Relaxed structures: Zn0.5Cd0.5Se/Hg0.1875Cd0.4375Mg0.375S on Zn0.75Cd0.25Se(001)

Each layer is strained to the substrate's lattice, and an alloy is one quasirandom cell.

Bulk Hg0.1875Cd0.4375Mg0.375S, strained in its (001) plane (7 Cd, 3 Hg, 6 Mg and 16 S atoms), relaxed in r2SCAN+rVV10:
32
Lattice="8.1515 0 0 0 8.1515 0 0 0 11.6422" pbc="T T T"
Hg 0.031 4.095 0.782
Cd 4.055 4.094 0.757
Hg 0.024 8.134 0.77
Cd 4.058 8.133 0.75
S 6.097 4.146 2.244
S 2.064 4.075 2.32
S 6.097 8.099 2.266
S 2.061 8.15 2.329
Mg 2.038 2.04 3.677
Cd 6.104 2.055 3.676
Mg 2.039 6.11 3.678
Mg 6.113 6.112 3.682
S 0.002 6.016 5.027
S 4.075 6.054 5.039
S 0.058 2.105 5.095
S 4.007 2.101 5.113
Mg 0.019 4.081 6.533
Mg 4.05 4.102 6.518
Hg 0.027 8.114 6.492
Cd 4.058 8.132 6.492
S 2.039 4.149 7.93
S 6.107 4.079 7.859
S 2.059 8.089 8.046
S 6.102 8.148 7.978
Cd 2.048 2.075 9.403
Cd 6.109 2.073 9.416
Mg 2.038 6.087 9.432
Cd 6.101 6.078 9.433
S 0.052 6.108 10.845
S 0.005 2.046 10.902
S 4.076 2.044 10.924
S 4.009 6.107 10.867

A superlattice of the two layers (22 Cd, 5 Hg, 9 Mg, 24 S, 24 Se and 12 Zn atoms), relaxed in r2SCAN:
96
Lattice="8.1515 0 0 0 8.1515 0 0 0 35.5342" pbc="T T T"
Zn 0.032 0.016 0.771
Cd 4.037 0 0.824
Cd 0.035 4.085 0.785
Cd 4.034 4.078 0.805
Se 6.236 0.093 2.252
Se 6.116 3.982 2.384
Se 1.906 8.139 2.367
Se 2.028 4.094 2.499
Zn 1.999 2.002 3.783
Zn 6.16 1.996 3.783
Zn 1.992 6.157 3.826
Cd 6.161 6.159 3.842
Se 4.077 1.923 5.105
Se 0.006 2.033 5.236
Se 3.956 6.226 5.262
Se 0.124 6.11 5.394
Zn 0.033 0.044 6.69
Zn 4.032 0.052 6.679
Zn 0.038 4.023 6.695
Cd 4.028 4.023 6.692
Se 6.109 0.011 7.991
Se 2.033 0.121 8.121
Se 6.227 4.08 8.126
Se 1.913 3.961 8.259
Zn 1.994 1.993 9.698
Cd 6.17 1.997 9.715
Cd 1.993 6.162 9.697
Cd 6.176 6.171 9.707
Se 3.962 2.029 11.126
Se 0.128 1.908 11.287
Se 4.081 6.108 11.273
Se 0.011 6.24 11.433
Cd 4.031 0.045 12.847
Cd 0.046 4.028 12.843
Cd 4.013 4.016 12.84
Zn 0.054 0.048 12.889
Se 6.213 0.137 14.309
Se 6.103 3.949 14.415
Se 1.948 0.012 14.458
Se 2.034 4.069 14.564
Cd 6.118 6.15 15.831
Zn 2.027 2.012 15.903
Zn 6.124 2.011 15.88
Zn 2.026 6.144 15.872
Se 4.083 1.994 17.254
Se 8.144 2.019 17.276
Se 0.099 6.128 17.35
Se 3.971 6.149 17.333
Cd 4.049 4.05 18.902
Hg 0.025 0.021 19.022
Cd 4.05 0.019 18.999
Hg 0.029 4.049 18.98
S 6.079 4.13 20.427
S 2.077 4.049 20.506
S 6.092 8.108 20.504
S 2.061 0.007 20.578
Mg 2.036 2.051 21.898
Cd 6.1 2.07 21.909
Mg 2.046 6.081 21.864
Mg 6.109 6.092 21.875
S 0.004 6.008 23.215
S 4.075 6.038 23.236
S 0.061 2.117 23.316
S 3.999 2.103 23.334
Mg 0.017 4.095 24.744
Mg 4.054 4.1 24.728
Hg 0.03 8.104 24.686
Cd 4.054 8.118 24.691
S 6.106 4.081 26.055
S 2.04 4.153 26.126
S 6.1 8.148 26.178
S 2.059 8.087 26.255
Cd 2.054 2.082 27.605
Cd 6.101 2.078 27.615
Mg 2.047 6.08 27.628
Cd 6.094 6.076 27.63
S 0.055 6.089 29.022
S 0.003 2.063 29.094
S 4.077 2.072 29.142
S 4.008 6.079 29.073
Hg 0.024 4.102 30.63
Hg 0.022 8.127 30.564
Cd 4.064 8.128 30.563
Cd 4.063 4.101 30.663
S 6.123 4.151 32.148
S 2.056 8.139 32.115
S 6.106 8.076 32.062
S 2.035 4.094 32.202
Mg 2.013 2.01 33.465
Cd 6.142 2.008 33.506
Mg 2.015 6.15 33.525
Mg 6.146 6.149 33.545
S 4.074 6.119 34.837
S 3.997 2.035 34.852
S 0.012 6.242 34.945
S 0.083 1.927 34.951
